Relaxed surfaces of Te3Bi4Sb2 (P-3m1)

Miller indices refer to the conventional cell with roughly a = 4.4 Å, c = 18.1 Å. A slab's termination, or an adsorbate's site, needn't be the most stable one. Unless it was free, the lattice is the bulk crystal's, which may come from another functional.

A (0001) slab (4 Bi, 2 Sb and 3 Te atoms), relaxed in r2SCAN+D4 with the first 3 atoms held:
9
Lattice="4.4213 0 0 -2.2107 3.829 0 0 0 29.9862" pbc="T T F"
Bi 0 0 12.635
Te 0 2.553 15.304
Bi 2.211 1.276 17.011
Bi 0 0 7.216
Sb 0 2.553 8.782
Sb 2.211 1.276 11.075
Te 0 0 19.017
Bi 0 2.553 21.068
Te 2.211 1.276 22.748

A (01-11) slab (12 Bi, 6 Sb and 9 Te atoms), relaxed in r2SCAN+D4 with the first 11 atoms held:
27
Lattice="4.4213 0 0 -2.2107 18.594 0 0 0 25.4152" pbc="T T F"
Te 0 4.172 10.691
Te 0 15.211 10.977
Bi 2.211 7.047 11.391
Bi 2.211 17.144 11.874
Sb 0 8.839 12.318
Te 2.211 0.788 12.708
Sb 2.211 11.332 13.097
Bi 0 3.027 13.541
Bi 0 13.124 14.025
Te 2.211 4.96 14.438
Te 2.211 15.999 14.724
Te 2.211 14.347 7.236
Bi 0 5.699 8.127
Bi 0 16.084 8.114
Sb 2.211 7.671 8.523
Te 2.211 18.548 9.172
Sb 0 10.253 9.625
Bi 2.211 2.103 9.818
Bi 2.211 12.133 10.094
Bi 0 8.038 15.321
Bi 0 18.068 15.597
Sb 2.211 9.918 15.79
Te 0 1.623 16.243
Sb 0 12.5 16.893
Bi 2.211 4.087 17.301
Bi 2.211 14.472 17.289
Te 0 5.824 18.179

A (01-14) slab (16 Bi, 8 Sb and 12 Te atoms), relaxed in r2SCAN+D4:
36
Lattice="4.4213 0 0 0 23.7834 0 0 0 25.6862" pbc="T T F"
Sb 2.211 6.702 7.562
Bi 0 4.732 7.857
Te 2.211 1.859 8.04
Bi 0 23.564 8.104
Te 2.211 21.202 8.427
Te 2.211 16.624 8.802
Bi 0 18.595 8.808
Bi 0 13.929 9.77
Sb 2.211 12.013 9.868
Sb 0 9.361 10.195
Bi 2.211 7.387 10.413
Te 0 4.471 10.864
Bi 2.211 2.329 11.106
Te 0 23.735 11.232
Bi 2.211 21.341 11.361
Te 0 19.214 11.722
Bi 2.211 16.416 12.581
Sb 0 14.417 12.816
Sb 2.211 11.832 12.87
Bi 0 9.834 13.105
Te 2.211 7.035 13.964
Bi 0 4.909 14.325
Te 2.211 2.514 14.454
Bi 0 0.137 14.58
Te 2.211 21.778 14.822
Bi 0 18.863 15.273
Sb 2.211 16.889 15.491
Sb 0 14.236 15.819
Bi 2.211 12.32 15.916
Bi 2.211 7.654 16.878
Te 0 9.625 16.884
Te 0 5.047 17.259
Te 0 0.607 17.646
Bi 2.211 2.685 17.583
Bi 2.211 21.517 17.83
Sb 0 19.547 18.125

A (02-23) slab (24 Bi, 12 Sb and 18 Te atoms), relaxed in r2SCAN+D4 with the first 21 atoms held:
54
Lattice="4.4213 0 0 -2.2107 38.1609 0 0 0 26.8262" pbc="T T F"
Sb 0 30.188 11.547
Bi 2.211 17.347 11.585
Te 0 4.321 11.681
Bi 2.211 7.251 12.095
Te 0 19.657 12.194
Bi 2.211 32.062 12.293
Te 0 34.992 12.707
Sb 0 9.126 12.841
Bi 2.211 21.966 12.803
Sb 2.211 11.683 13.372
Bi 2.211 37.004 13.41
Te 0 23.978 13.507
Bi 2.211 26.908 13.92
Te 2.211 1.153 14.02
Bi 0 13.558 14.119
Te 2.211 16.488 14.533
Bi 0 3.462 14.629
Sb 0 28.783 14.667
Bi 0 18.5 15.236
Sb 2.211 31.34 15.198
Te 2.211 5.474 15.332
Te 2.211 13.907 7.422
Bi 0 15.789 8.101
Te 2.211 18.298 8.751
Bi 0 5.555 8.962
Sb 2.211 7.555 9.169
Te 2.211 33.646 9.184
Bi 0 20.642 9.258
Te 2.211 22.701 9.763
Bi 0 35.515 9.766
Sb 0 10.259 10.033
Bi 2.211 12.206 10.309
Bi 0 25.413 10.623
Te 2.211 38.114 10.623
Bi 2.211 2.173 11.014
Te 0 15.234 11.036
Sb 2.211 27.346 11.005
Te 2.211 20.793 15.699
Bi 0 8.591 15.897
Bi 0 33.257 15.857
Sb 2.211 10.538 16.168
Bi 0 23.243 16.522
Te 2.211 36.157 16.627
Te 2.211 25.162 17.027
Bi 2.211 0.161 17.074
Sb 0 13.264 17.058
Bi 2.211 15.259 17.264
Te 0 2.408 17.476
Bi 0 28.236 17.625
Sb 2.211 30.167 17.924
Bi 2.211 4.936 18.268
Sb 0 32.852 18.783
Te 0 6.811 18.892
Bi 2.211 34.811 19.239

A (01-12) slab (12 Bi, 6 Sb and 9 Te atoms), relaxed in r2SCAN+D4 with the first 11 atoms held:
27
Lattice="4.4213 0 0 0 19.7413 0 0 0 24.9065" pbc="T T F"
Bi 2.211 12.362 10.618
Te 0 15.317 10.759
Bi 2.211 17.385 11.273
Te 0 0 11.667
Bi 2.211 2.356 12.06
Te 0 4.424 12.574
Bi 2.211 7.38 12.715
Sb 0 9.315 13.285
Sb 2.211 11.911 13.577
Bi 0 13.847 14.147
Te 2.211 16.802 14.288
Te 2.211 13.632 7.387
Bi 0 15.569 7.805
Te 2.211 18.146 8.362
Bi 0 0.711 8.622
Te 2.211 2.822 9.022
Bi 0 5.603 9.593
Sb 2.211 7.563 9.768
Sb 0 10.387 10.381
Bi 0 19.028 14.783
Te 2.211 1.51 15.121
Bi 0 4.048 15.665
Te 2.211 5.995 15.993
Bi 0 9.118 16.344
Sb 2.211 11.045 16.459
Sb 0 13.852 17.08
Bi 2.211 15.861 17.111

A (02-23) slab (24 Bi, 12 Sb and 18 Te atoms), relaxed in r2SCAN+D4 with the first 24 atoms held:
54
Lattice="4.4213 0 0 -2.2107 38.1609 0 0 0 26.2139" pbc="T T F"
Te 0 15.335 10.881
Bi 2.211 2.31 10.978
Sb 2.211 27.63 11.016
Sb 0 30.188 11.547
Bi 2.211 17.347 11.585
Te 0 4.321 11.681
Bi 2.211 7.251 12.095
Te 0 19.657 12.194
Bi 2.211 32.062 12.293
Te 0 34.992 12.707
Sb 0 9.126 12.841
Bi 2.211 21.966 12.803
Sb 2.211 11.683 13.372
Bi 2.211 37.004 13.41
Te 0 23.978 13.507
Bi 2.211 26.908 13.92
Te 2.211 1.153 14.02
Bi 0 13.558 14.119
Te 2.211 16.488 14.533
Bi 0 3.462 14.629
Sb 0 28.783 14.667
Bi 0 18.5 15.236
Sb 2.211 31.34 15.198
Te 2.211 5.474 15.332
Te 2.212 14.067 7.306
Bi 0.001 15.93 7.967
Sb 2.212 28.618 8.268
Bi 0.001 30.571 8.609
Te 2.213 18.435 8.78
Bi 0.001 5.582 8.959
Sb 2.211 7.579 9.178
Bi 0.001 20.742 9.301
Te 2.213 33.709 9.371
Te 2.211 22.831 9.819
Bi 0.001 35.71 9.753
Sb 0.001 10.271 10.023
Bi 2.21 12.204 10.293
Te 0 0.012 10.486
Bi 0.001 25.671 10.549
Te 2.21 20.797 15.728
Bi -0.001 33.3 15.665
Bi 0 8.605 15.921
Sb 2.21 10.538 16.191
Te 2.21 36.139 16.395
Bi -0.001 23.26 16.46
Te 2.209 25.261 16.843
Bi 2.21 0.068 16.913
Sb 0 13.23 17.036
Bi 2.21 15.227 17.255
Te -0.002 2.374 17.434
Bi -0.001 28.399 17.605
Sb 2.209 30.352 17.946
Bi 2.21 4.879 18.247
Te -0.002 6.742 18.908

A (02-23) slab (24 Bi, 12 Sb and 18 Te atoms), relaxed in r2SCAN+D4 with the first 24 atoms held:
54
Lattice="4.4213 0 0 -2.2107 38.1609 0 0 0 26.2139" pbc="T T F"
Te 0 15.335 10.881
Bi 2.211 2.31 10.978
Sb 2.211 27.63 11.016
Sb 0 30.188 11.547
Bi 2.211 17.347 11.585
Te 0 4.321 11.681
Bi 2.211 7.251 12.095
Te 0 19.657 12.194
Bi 2.211 32.062 12.293
Te 0 34.992 12.707
Sb 0 9.126 12.841
Bi 2.211 21.966 12.803
Sb 2.211 11.683 13.372
Bi 2.211 37.004 13.41
Te 0 23.978 13.507
Bi 2.211 26.908 13.92
Te 2.211 1.153 14.02
Bi 0 13.558 14.119
Te 2.211 16.488 14.533
Bi 0 3.462 14.629
Sb 0 28.783 14.667
Bi 0 18.5 15.236
Sb 2.211 31.34 15.198
Te 2.211 5.474 15.332
Te 2.211 13.998 7.356
Bi 0 15.898 7.971
Sb 2.211 28.604 8.276
Bi 0.001 30.563 8.612
Te 2.211 18.391 8.767
Bi -0.001 5.559 8.954
Sb 2.21 7.557 9.171
Bi 0 20.722 9.288
Te 2.21 33.712 9.387
Te 2.211 22.799 9.816
Bi 0 35.718 9.755
Sb 0 10.278 10.039
Bi 2.211 12.227 10.309
Te 0 0.019 10.483
Bi 0 25.676 10.532
Te 2.21 20.79 15.731
Bi 0 33.294 15.682
Bi 0 8.582 15.905
Sb 2.21 10.531 16.175
Te 2.21 36.172 16.398
Bi 0 23.252 16.459
Te 2.211 25.258 16.826
Bi 2.211 0.087 16.926
Sb 0.001 13.253 17.043
Bi 2.211 15.251 17.26
Te 0 2.418 17.447
Bi -0.001 28.408 17.602
Sb 2.21 30.366 17.938
Bi 2.21 4.911 18.243
Te -0.001 6.812 18.858

A (0 1 -1 10) slab (28 Bi, 14 Sb and 21 Te atoms), relaxed in r2SCAN+D4:
63
Lattice="4.4213 0 0 0 42.3931 0 0 0 28.8598" pbc="T T F"
Te 0 3.758 7.395
Bi 2.211 1.855 8.409
Bi 0 26.142 8.722
Te 2.211 7.227 8.935
Sb 2.211 24.422 9.644
Sb 2.211 18.57 9.685
Te 0 42.285 9.655
Bi 0 5.378 9.886
Bi 2.211 29.549 10.297
Te 0 10.671 10.515
Bi 0 16.817 10.649
Sb 0 22.032 11.019
Bi 2.211 39.997 10.968
Te 2.211 3.255 11.205
Sb 0 27.784 11.204
Bi 2.211 8.861 11.539
Te 0 38.164 11.745
Bi 0 32.851 11.995
Te 2.211 14.216 12.089
Bi 2.211 20.317 12.052
Bi 0 1.219 12.332
Sb 2.211 25.417 12.501
Te 0 6.824 12.926
Sb 2.211 31.05 12.852
Bi 0 12.377 13.135
Te 2.211 41.705 13.405
Te 0 17.747 13.521
Bi 0 23.656 13.488
Bi 2.211 36.12 13.713
Bi 2.211 4.832 14.167
Sb 0 28.796 14.292
Te 2.211 10.375 14.43
Sb 0 34.347 14.567
Bi 2.211 15.918 14.693
Bi 2.211 27.023 15.147
Te 0 3.003 15.338
Bi 0 39.487 15.372
Te 2.211 21.439 15.455
Bi 0 8.373 15.725
Te 0 13.926 15.934
Sb 2.211 32.094 16.008
Sb 2.211 37.726 16.359
Bi 0 19.531 16.528
Bi 2.211 0.433 16.808
Te 2.211 6.534 16.771
Bi 0 30.292 16.865
Te 0 24.979 17.115
Bi 2.211 11.889 17.32
Te 2.211 17.495 17.655
Sb 0 35.359 17.655
Sb 0 41.111 17.841
Bi 2.211 23.146 17.892
Bi 0 3.933 18.211
Te 0 10.079 18.345
Bi 2.211 33.594 18.563
Bi 0 15.372 18.974
Sb 2.211 2.18 19.175
Te 0 20.858 19.205
Sb 2.211 38.721 19.216
Te 2.211 13.524 19.925
Bi 0 37.001 20.138
Bi 2.211 18.895 20.451
Te 0 16.992 21.465

A (01-15) slab (16 Bi, 8 Sb and 12 Te atoms), relaxed in r2SCAN+D4:
36
Lattice="4.4213 0 0 -2.2107 26.4121 0 0 0 24.2578" pbc="T T F"
Te 0 4.24 7.326
Bi 2.21 2.179 7.723
Bi 2.211 16.314 7.709
Sb 0 14.426 8.163
Te 2.211 26.254 8.327
Sb 2.211 11.767 8.775
Bi 0 23.864 8.886
Bi 0 9.872 9.242
Te 2.21 21.903 9.265
Te 2.211 7.144 9.777
Bi 0 19.19 10.122
Bi 0 5.132 10.219
Sb 2.211 17.281 10.561
Te 2.211 2.721 10.742
Sb 0 14.728 11.179
Bi 0 0.442 11.312
Bi 2.21 12.746 11.603
Te 0 24.725 11.897
Te 0 10.013 12.36
Bi 2.211 21.992 12.655
Bi 2.211 7.884 12.946
Sb 0 20.011 13.079
Te 0 5.605 13.516
Sb 2.211 17.457 13.697
Bi 2.211 3.195 14.039
Bi 0 15.549 14.136
Te 0 1.182 14.481
Te 2.211 12.835 14.993
Bi 0 24.867 15.016
Bi 0 10.874 15.372
Sb 2.211 22.971 15.483
Te 2.21 8.484 15.931
Sb 0 20.313 16.095
Bi 0 6.148 16.535
Bi 2.21 18.425 16.549
Te 2.211 4.086 16.931

A (21-33) slab (32 Bi, 16 Sb and 24 Te atoms), relaxed in r2SCAN+D4 with the first 32 atoms held:
72
Lattice="11.6977 0 0 0.8355 18.7063 0 0 0 27.9203" pbc="T T F"
Te 1.671 12.955 11.453
Bi 6.684 10.134 11.772
Te 10.862 16.691 11.849
Bi 2.507 4.541 11.925
Te 7.52 1.721 12.244
Sb 11.698 8.39 12.348
Bi 4.178 14.503 12.318
Sb 5.013 5.949 12.757
Bi 1.671 18.543 12.786
Te 9.191 12.619 12.861
Bi 2.507 9.799 13.18
Bi 10.027 4.205 13.333
Te 6.684 16.355 13.256
Te 3.342 1.385 13.652
Bi 11.698 14.167 13.726
Sb 7.52 8.054 13.755
Sb 0.836 5.614 14.165
Bi 9.191 18.207 14.194
Te 5.013 12.283 14.268
Bi 10.027 9.463 14.587
Bi 5.849 3.869 14.741
Te 2.507 16.019 14.664
Te 10.862 1.049 15.06
Bi 7.52 13.831 15.134
Sb 3.342 7.718 15.163
Sb 8.355 5.278 15.573
Bi 5.013 17.871 15.602
Te 0.836 11.947 15.676
Bi 5.849 9.127 15.995
Bi 1.671 3.533 16.148
Te 10.027 15.683 16.072
Te 6.684 0.713 16.467
Te 2.428 13.959 7.225
Bi 4.761 15.429 8.268
Sb 0.875 8.759 8.601
Te 9.975 13.558 8.576
Te 7.543 17.342 9.033
Bi 10.825 4.846 9.153
Bi 2.943 10.683 9.23
Bi 0.727 14.924 9.353
Sb 1.769 6.145 9.506
Sb 8.287 8.634 9.751
Te 5.834 13.286 10.001
Bi 9.207 0.668 10.098
Bi 10.675 10.276 10.331
Te 3.351 16.999 10.279
Te 11.608 2.338 10.636
Bi 6.65 4.543 10.705
Bi 8.406 14.95 10.65
Sb 4.194 8.707 10.993
Sb 9.081 6.161 11.216
Bi 5.926 18.631 11.231
Sb 10.972 7.507 16.704
Bi 3.265 13.743 16.689
Sb 4.161 4.961 16.927
Bi 1.705 9.125 17.215
Te 8.445 11.33 17.285
Bi 0.785 17.424 17.27
Bi 9.379 3.392 17.589
Te 5.84 15.375 17.641
Bi 10.846 13 17.822
Te 2.522 0.382 17.919
Sb 11.766 5.034 18.17
Sb 6.586 7.523 18.414
Bi 8.464 17.451 18.567
Bi 5.412 2.985 18.691
Bi 9.228 8.822 18.767
Te 1.649 15.032 18.887
Te 10.079 0.11 19.344
Sb 7.481 4.909 19.319
Bi 4.43 16.946 19.652
Te 6.763 18.416 20.695

A (01-14) slab (32 Bi, 16 Sb and 24 Te atoms), relaxed in r2SCAN+D4 with the first 26 atoms held:
72
Lattice="4.4213 0 0 0 47.5669 0 0 0 26.1774" pbc="T T F"
Bi 0 18.891 11.348
Bi 0 42.674 11.348
Sb 2.211 16.873 11.378
Sb 2.211 40.657 11.378
Bi 2.211 12.29 11.9
Sb 0 14.308 11.87
Bi 2.211 36.073 11.9
Sb 0 38.091 11.87
Te 0 9.426 12.642
Te 0 33.209 12.642
Bi 2.211 7.298 12.765
Bi 2.211 31.082 12.765
Te 0 4.931 13.089
Te 0 28.715 13.089
Bi 2.211 2.565 13.412
Bi 2.211 26.348 13.412
Te 0 0.437 13.535
Te 0 24.221 13.535
Sb 0 19.339 14.308
Bi 2.211 21.357 14.278
Sb 0 43.122 14.308
Bi 2.211 45.14 14.278
Bi 0 14.756 14.829
Sb 2.211 16.773 14.799
Bi 0 38.539 14.829
Sb 2.211 40.557 14.799
Te 0 47.266 7.258
Bi 2.211 44.929 7.796
Te 0 19.266 7.924
Bi 2.211 21.251 8.008
Te 0 42.852 8.117
Bi 2.211 16.206 8.462
Bi 2.211 39.999 8.461
Sb 0 14.298 8.875
Sb 0 38.085 8.903
Sb 2.211 11.492 9.083
Sb 2.211 35.313 9.072
Bi 0 9.548 9.587
Te 2.211 30.49 9.603
Bi 0 33.37 9.633
Te 2.211 6.72 9.695
Bi 0 4.676 9.876
Bi 0 28.46 9.989
Bi 0 0.019 10.083
Bi 0 23.794 10.144
Te 2.211 26.049 10.244
Te 2.211 2.375 10.361
Te 2.211 45.505 10.712
Te 2.211 21.729 10.843
Te 2.211 11.918 15.334
Te 2.211 35.708 15.465
Te 2.211 31.271 15.816
Te 2.211 7.597 15.934
Bi 0 9.852 16.034
Bi 0 33.627 16.094
Bi 0 5.186 16.189
Bi 0 28.97 16.301
Bi 0 0.276 16.545
Te 2.211 26.926 16.482
Te 2.211 3.156 16.574
Bi 0 24.098 16.59
Sb 2.211 22.154 17.094
Sb 2.211 45.9 17.105
Sb 0 19.349 17.303
Sb 0 43.129 17.274
Bi 2.211 17.441 17.715
Bi 2.211 41.215 17.716
Te 0 38.362 18.061
Bi 2.211 12.395 18.169
Te 0 14.381 18.253
Bi 2.211 36.284 18.381
Te 0 33.947 18.919

A (01-12) slab (12 Bi, 6 Sb and 9 Te atoms), relaxed in r2SCAN+D4 with the first 11 atoms held:
27
Lattice="4.4213 0 0 0 19.7413 0 0 0 24.7551" pbc="T T F"
Sb 0 9.315 10.467
Sb 2.211 11.911 10.759
Bi 0 13.847 11.329
Te 2.211 16.802 11.47
Bi 0 18.871 11.984
Te 2.211 1.485 12.378
Bi 0 3.841 12.771
Te 2.211 5.91 13.285
Bi 0 8.865 13.426
Sb 2.211 10.801 13.996
Sb 0 13.396 14.288
Sb 0 10.014 7.647
Bi 2.211 11.996 7.802
Te 0 15.112 8.313
Bi 2.211 17.162 8.45
Te 0 19.597 8.969
Bi 2.211 2.205 9.326
Te 0 4.293 9.675
Bi 2.211 7.326 10.18
Bi 2.211 15.386 14.575
Te 0 18.419 15.081
Bi 2.211 0.765 15.429
Te 0 3.115 15.786
Bi 2.211 5.55 16.305
Te 0 7.6 16.443
Bi 2.211 10.715 16.954
Sb 0 12.697 17.108

A (21-31) slab (32 Bi, 16 Sb and 24 Te atoms), relaxed in r2SCAN+D4 with the first 28 atoms held:
72
Lattice="11.6977 0 0 4.1777 18.253 0 0 0 27.073" pbc="T T F"
Te 10.862 17.794 11.372
Te 13.369 14.042 11.558
Sb 4.178 9.784 11.703
Bi 6.684 5.916 11.88
Bi 9.191 1.516 12.013
Bi 4.178 15.705 12.174
Bi 6.684 11.304 12.308
Sb 9.191 7.436 12.484
Te 11.698 3.179 12.63
Te 6.684 17.679 12.815
Te 9.191 13.927 13.001
Sb 11.698 9.67 13.146
Bi 2.507 5.801 13.322
Bi 5.013 1.401 13.456
Bi 11.698 15.59 13.617
Bi 14.204 11.189 13.751
Sb 5.013 7.321 13.927
Te 7.52 3.064 14.072
Te 14.204 17.565 14.258
Te 5.013 13.812 14.443
Sb 7.52 9.555 14.589
Bi 10.027 5.687 14.765
Bi 0.836 1.286 14.899
Bi 7.52 15.475 15.059
Bi 10.027 11.075 15.193
Sb 12.533 7.206 15.37
Te 3.342 2.949 15.515
Te 10.027 17.45 15.7
Te 14.149 14.331 7.262
Bi 7.464 5.873 7.91
Bi 4.789 15.955 8.043
Sb 9.583 7.841 8.381
Te 7.531 17.993 8.489
Te 9.974 14.201 8.614
Sb 12.676 9.867 9.011
Bi 5.806 1.976 9.203
Bi 3.247 5.833 9.17
Bi 12.424 15.664 9.193
Te 8.301 3.535 9.638
Sb 5.633 7.483 9.583
Bi 3.121 11.68 9.647
Te 15.056 17.827 9.771
Te 5.879 14.125 10.119
Bi 1.735 1.335 10.441
Bi 10.823 6.062 10.364
Sb 8.465 9.604 10.522
Bi 8.425 15.885 10.483
Bi 10.851 11.338 10.79
Sb 13.315 7.602 10.939
Te 4.051 3.436 11.025
Te 12.66 13.554 16.048
Sb 3.396 9.389 16.134
Bi 5.86 5.652 16.283
Bi 8.286 1.105 16.59
Sb 8.246 7.387 16.551
Bi 14.976 15.656 16.632
Bi 5.888 10.929 16.709
Te 10.832 2.866 16.954
Te 5.832 17.417 17.302
Bi 1.893 5.311 17.426
Te 8.41 13.456 17.435
Sb 11.078 9.508 17.49
Bi 4.287 1.326 17.88
Bi 13.464 11.157 17.903
Bi 10.905 15.014 17.87
Sb 4.035 7.124 18.062
Te 6.737 2.79 18.459
Te 13.357 17.251 18.584
Sb 7.127 9.149 18.692
Bi 11.922 1.036 19.03
Bi 9.247 11.118 19.163
Te 2.562 2.659 19.811

A (21-32) slab (32 Bi, 16 Sb and 24 Te atoms), relaxed in r2SCAN+D4 with the first 32 atoms held:
72
Lattice="11.6977 0 0 -3.3422 18.4243 0 0 0 27.8567" pbc="T T F"
Te 1.671 13.532 11.518
Te -0.836 17.288 11.627
Te 0 2.619 11.736
Sb 9.191 6.874 11.924
Bi 6.684 10.744 12.051
Bi 4.178 15.142 12.262
Bi 5.013 0.781 12.42
Bi 2.507 5.179 12.631
Sb 0 9.049 12.758
Te 9.191 13.305 12.947
Te 6.684 17.06 13.056
Te 7.52 2.391 13.165
Sb 5.013 6.647 13.353
Bi 2.507 10.517 13.48
Bi 0 14.915 13.692
Bi 0.836 0.554 13.85
Bi 10.027 4.952 14.061
Sb 7.52 8.822 14.188
Te 5.013 13.077 14.376
Te 2.507 16.833 14.485
Te 3.342 2.164 14.594
Sb 0.836 6.419 14.783
Bi -1.671 10.29 14.91
Bi 7.52 14.687 15.121
Bi 8.355 0.327 15.279
Bi 5.849 4.724 15.49
Sb 3.342 8.594 15.617
Te 0.836 12.85 15.805
Te -1.671 16.605 15.914
Te 10.862 1.937 16.023
Sb 8.355 6.192 16.212
Bi 5.849 10.062 16.339
Te 2.429 14.166 7.276
Bi 4.728 15.721 8.127
Te -1.724 13.941 8.596
Bi 3.329 5.465 8.727
Te 7.553 17.754 8.751
Sb 5.459 7.37 9.347
Bi 0.732 15.339 9.314
Bi 1.626 1.457 9.627
Bi -0.905 5.235 10.017
Te 5.839 13.775 10.041
Te 3.361 17.476 10.044
Te 4.158 2.937 10.198
Sb 8.509 9.303 10.231
Sb 1.439 6.913 10.485
Bi 8.404 15.491 10.549
Bi 9.265 0.717 10.86
Bi -1.082 11.148 10.954
Bi 6.677 5.422 11.173
Sb 4.298 9.026 11.575
Bi 3.223 14.696 16.663
Bi 4.107 0.031 16.95
Bi 1.616 4.594 16.993
Sb -0.606 8.579 17.201
Sb 4.052 6.244 17.332
Te 8.451 12.393 17.312
Te 6.661 1.741 17.47
Te 5.829 16.43 17.462
Bi -0.844 14.094 17.821
Bi 2.14 9.818 18.09
Bi 9.348 4.214 18.16
Bi 0.092 0.135 18.259
Sb 6.936 8.279 18.426
Sb -0.237 6.108 18.778
Te 1.652 16.169 18.756
Te 2.543 1.551 18.948
Bi 9.248 10.023 19.018
Bi 4.398 18.155 19.355
Sb 3.136 7.654 19.782
Bi 4.929 9.919 19.85
Te 10.072 1.335 20.26

A (13-43) slab (40 Bi, 20 Sb and 30 Te atoms), relaxed in r2SCAN+D4 with the first 36 atoms held:
90
Lattice="15.9413 0 0 3.0656 18.4723 0 0 0 25.3787" pbc="T T F"
Sb 12.263 10.694 10.749
Te 16.554 4.097 10.826
Bi 7.971 16.728 10.771
Te 7.358 0.366 11.12
Bi 3.066 6.849 11.063
Bi 14.715 12.356 11.177
Te 17.168 15.108 11.414
Bi 9.81 2.477 11.469
Sb 5.518 8.511 11.491
Sb 7.971 10.878 11.795
Bi 3.679 16.911 11.817
Te 12.263 4.281 11.872
Bi 14.715 7.032 12.109
Te 3.066 0.549 12.166
Bi 10.423 12.539 12.223
Bi 5.518 2.66 12.515
Sb 17.168 8.694 12.537
Te 12.876 15.291 12.46
Sb 3.679 11.061 12.842
Te 7.971 4.464 12.918
Bi 15.328 17.094 12.863
Te 14.715 0.733 13.212
Bi 10.423 7.215 13.155
Bi 6.131 12.722 13.269
Te 8.584 15.474 13.506
Bi 1.226 2.844 13.562
Sb 12.876 8.877 13.583
Sb 15.328 11.244 13.888
Bi 11.036 17.277 13.909
Te 3.679 4.647 13.965
Bi 6.131 7.398 14.202
Te 10.423 0.916 14.258
Bi 17.781 12.906 14.315
Bi 12.876 3.027 14.608
Sb 8.584 9.06 14.629
Te 4.292 15.657 14.552
Te 2.422 14.273 7.337
Bi 4.708 16.127 7.847
Sb 9.203 9.909 7.919
Te 7.368 18.18 8.115
Bi 11.39 11.837 8.177
Bi 6.775 1.95 8.506
Bi 15.856 5.958 8.465
Sb 2.011 7.965 8.526
Te 14.17 14.246 8.51
Bi 16.508 16.084 8.7
Te 9.133 3.677 8.812
Sb 5.015 9.965 8.969
Bi 7.286 11.833 9.097
Te 3.077 18.275 9.063
Bi 2.595 1.83 9.345
Bi 11.591 6.186 9.278
Sb 13.921 7.986 9.442
Te 4.866 3.871 9.548
Te 9.975 14.331 9.521
Bi 12.306 16.259 9.608
Bi 3.098 11.988 9.928
Sb 16.7 10.219 9.996
Te 11.67 0.092 10.243
Bi 7.346 6.397 10.287
Sb 9.69 8.205 10.279
Bi 14.042 2.322 10.416
Te 5.529 14.875 10.414
Te 15.317 4.879 14.965
Bi 6.804 17.433 14.963
Te 6.111 1.19 15.135
Sb 11.156 11.549 15.1
Bi 13.5 13.357 15.092
Sb 4.146 9.536 15.382
Bi 1.807 7.766 15.451
Bi 8.54 3.496 15.771
Te 15.98 15.883 15.83
Te 10.871 5.424 15.857
Sb 6.925 11.769 15.936
Bi 18.251 17.924 16.033
Bi 9.255 13.569 16.101
Te 1.828 1.479 16.316
Bi 13.56 7.921 16.282
Sb 15.831 9.789 16.41
Te 11.713 16.077 16.567
Bi 4.339 3.67 16.679
Te 6.676 5.509 16.868
Sb 2.894 11.79 16.853
Bi 4.991 13.797 16.914
Bi 14.071 17.804 16.873
Bi 9.456 7.918 17.202
Te 13.478 1.574 17.264
Bi 16.139 3.628 17.532
Sb 11.643 9.845 17.459
Te 2.483 5.482 18.042

A (13-42) slab (40 Bi, 20 Sb and 30 Te atoms), relaxed in r2SCAN+D4 with the first 39 atoms held:
90
Lattice="15.9413 0 0 7.3575 18.3191 0 0 0 26.7239" pbc="T T F"
Sb 5.518 8.356 11.149
Te 12.263 4.111 11.288
Te 3.066 0.369 11.369
Te 17.168 14.947 11.449
Sb 7.971 10.702 11.588
Bi 14.715 6.845 11.682
Bi 5.518 2.457 11.838
Bi 19.62 16.724 11.955
Bi 10.423 12.336 12.11
Sb 17.168 8.479 12.204
Te 7.971 4.234 12.343
Te 14.715 0.492 12.424
Te 12.876 15.07 12.504
Sb 19.62 10.825 12.643
Bi 10.423 6.968 12.737
Bi 1.226 2.58 12.893
Bi 15.328 16.847 13.009
Bi 6.131 12.459 13.165
Sb 12.876 8.602 13.259
Te 3.679 4.357 13.398
Te 10.423 0.616 13.478
Te 8.584 15.193 13.559
Sb 15.328 10.948 13.698
Bi 6.131 7.091 13.792
Bi 12.876 2.703 13.948
Bi 11.036 16.97 14.064
Bi 17.781 12.583 14.22
Sb 8.584 8.725 14.314
Te 6.131 0.739 14.533
Te 15.328 4.481 14.453
Te 20.233 15.316 14.614
Bi 17.781 7.214 14.847
Sb 11.036 11.071 14.753
Bi 8.584 2.826 15.002
Bi 22.686 17.093 15.119
Bi 13.489 12.706 15.275
Sb 4.292 8.849 15.369
Te 11.036 4.604 15.508
Te 1.839 0.862 15.588
Te 18.28 14.355 7.342
Bi 20.585 16.129 7.963
Te 7.327 18.209 8.225
Te 14.038 14.372 8.311
Bi 2.501 2.157 8.846
Bi 16.406 16.073 8.759
Bi 11.602 6.127 8.993
Te 4.855 3.783 9.196
Sb 13.708 8.109 9.222
Te 19.014 18.275 9.251
Te 9.841 14.533 9.443
Bi 14.197 1.92 9.676
Sb 16.736 10.223 9.802
Bi 12.247 16.156 9.791
Bi 7.304 6.269 10.005
Sb 9.656 8.053 10.134
Te 16.518 3.923 10.161
Bi 18.778 12.29 10.185
Te 21.475 14.728 10.422
Te 7.406 0.179 10.578
Bi 8.034 16.574 10.663
Bi 9.76 2.31 10.816
Sb 12.373 10.264 10.825
Bi 3.151 6.529 10.925
Bi 14.716 12.036 10.863
Sb 6.785 11.248 15.932
Te 16.015 15.349 15.982
Bi 13.584 7.431 16.101
Sb 15.909 9.164 16.119
Bi 4.273 3.142 16.181
Bi 18.311 17.462 16.256
Bi 9.259 12.898 16.355
Te 6.656 5.001 16.584
Te 13.46 1.125 16.676
Sb 18.533 11.579 16.916
Te 11.711 15.553 16.881
Bi 20.881 13.333 17.02
Bi 16.054 3.276 17.07
Bi 9.238 7.649 17.083
Sb 11.543 9.473 17.194
Bi 14.163 17.229 17.223
Te 9.177 1.215 17.533
Te 2.418 5.057 17.458
Bi 5.16 7.398 17.79
Sb 14.351 11.691 17.916
Bi 11.897 3.219 17.991
Sb 7.247 9.413 18.248
Bi 16.677 13.488 18.231
Te 14.159 5.093 18.48
Sb 10.281 11.622 18.826
Bi 12.407 13.603 19.078
